Relaxed structures: Pnma SrZnO2(101) on C2/c Y2SiO5(10-1)

2 cells of SrZnO2(101) on 1 of Y2SiO5(10-1), with [010] along [010]; the film is strained by +0.6% and −1.8% in the plane and +0.7% along its normal. The learned potential PET-MAD placed the film on the substrate, for up to three pairs of terminations. DFT then relaxed up to 6 Å on each side of the interface, with the rest of the substrate held and the rest of the film rigid, and the same atoms of each slab alone.

The strained slab of Pnma SrZnO2(101) alone (64 O, 32 Sr and 32 Zn atoms), relaxed in r2SCAN+rVV10:
128
Lattice="6.704 0 0 0 12.4875 0 0 0 33.6" pbc="T T F"
Sr 1.755 7.355 7.292
Sr 5.107 7.357 7.287
Zn 1.757 0.97 7.421
Zn 5.109 0.97 7.423
O 0.081 1.998 7.439
O 3.433 1.998 7.439
O 0.078 5.654 7.521
O 3.433 5.654 7.521
O 0.079 8.94 8.038
O 3.432 8.94 8.038
Sr 1.755 3.795 8.123
Sr 5.107 3.797 8.119
O 1.754 11.809 8.192
O 5.107 11.809 8.193
Zn 1.756 9.948 8.516
Zn 5.107 9.947 8.517
Zn 0.078 6.045 9.463
Zn 3.433 6.045 9.463
O 0.079 4.192 10.023
O 3.432 4.192 10.023
Sr 0.079 12.077 9.977
Sr 3.431 12.077 9.977
O 1.756 6.849 10.07
O 5.108 6.85 10.073
O 1.756 10.194 10.531
O 5.108 10.194 10.531
O 1.756 1.455 10.619
O 5.108 1.454 10.621
Zn 0.079 2.43 10.791
Zn 3.432 2.43 10.791
Sr 0.08 8.485 11.253
Sr 3.432 8.485 11.254
Sr 1.756 4.838 11.944
Sr 5.108 4.838 11.944
Zn 1.756 10.835 12.458
Zn 5.108 10.835 12.458
O 0.08 11.853 12.64
O 3.432 11.853 12.64
O 0.08 3.094 12.686
O 3.432 3.094 12.686
O 0.08 6.421 13.072
O 3.432 6.421 13.072
O 1.756 9.061 13.216
O 5.108 9.061 13.216
Sr 1.755 1.22 13.296
Sr 5.107 1.22 13.296
Zn 1.756 7.151 13.835
Zn 5.108 7.151 13.835
Zn 0.08 3.561 14.576
Zn 3.432 3.561 14.576
Sr 0.079 9.49 15.114
Sr 3.431 9.49 15.114
O 0.079 1.647 15.19
O 3.431 1.647 15.19
O 1.756 4.285 15.348
O 5.107 4.285 15.348
O 1.756 7.617 15.726
O 5.108 7.617 15.726
O 1.756 11.345 15.77
O 5.108 11.345 15.77
Zn 0.08 12.363 15.954
Zn 3.432 12.363 15.954
Sr 0.079 5.856 16.513
Sr 3.431 5.856 16.513
Sr 1.755 2.264 17.09
Sr 5.107 2.264 17.09
Zn 1.756 8.245 17.65
Zn 5.108 8.245 17.65
O 0.08 9.262 17.833
O 3.432 9.262 17.833
O 0.08 0.503 17.879
O 3.432 0.503 17.879
O 0.08 3.83 18.265
O 3.432 3.83 18.265
O 1.756 6.471 18.408
O 5.108 6.471 18.408
Sr 1.755 11.116 18.489
Sr 5.107 11.116 18.489
Zn 1.756 4.56 19.028
Zn 5.108 4.56 19.028
Zn 0.08 0.97 19.769
Zn 3.432 0.97 19.769
Sr 0.079 6.899 20.307
Sr 3.431 6.899 20.307
O 0.079 11.543 20.382
O 3.431 11.543 20.382
O 1.756 1.694 20.54
O 5.107 1.694 20.54
O 1.756 5.026 20.919
O 5.108 5.026 20.919
O 1.756 8.754 20.963
O 5.108 8.754 20.963
Zn 0.08 9.772 21.147
Zn 3.432 9.772 21.147
Sr 0.079 3.284 21.682
Sr 3.431 3.284 21.682
Sr 1.754 12.117 22.359
Sr 5.107 12.117 22.359
Zn 1.757 5.686 22.828
Zn 5.109 5.686 22.828
O 0.081 6.659 22.98
O 3.433 6.659 22.98
O 0.079 10.41 23.067
O 3.431 10.41 23.067
O 0.081 1.277 23.524
O 3.433 1.277 23.524
O 1.755 3.917 23.582
O 5.107 3.917 23.582
Sr 1.756 8.534 23.641
Sr 5.108 8.534 23.641
Zn 1.757 2.058 24.155
Zn 5.109 2.058 24.155
Zn 0.081 10.674 25.083
Zn 3.433 10.674 25.083
O 0.078 8.815 25.417
O 3.43 8.815 25.417
Sr 0.08 4.319 25.5
Sr 3.432 4.319 25.5
O 1.757 11.691 25.537
O 5.109 11.691 25.537
O 1.756 2.454 26.086
O 5.108 2.454 26.086
O 1.759 6.13 26.136
O 5.111 6.13 26.136
Zn 0.084 7.158 26.18
Zn 3.436 7.158 26.18
Sr 0.082 0.76 26.366
Sr 3.433 0.76 26.366
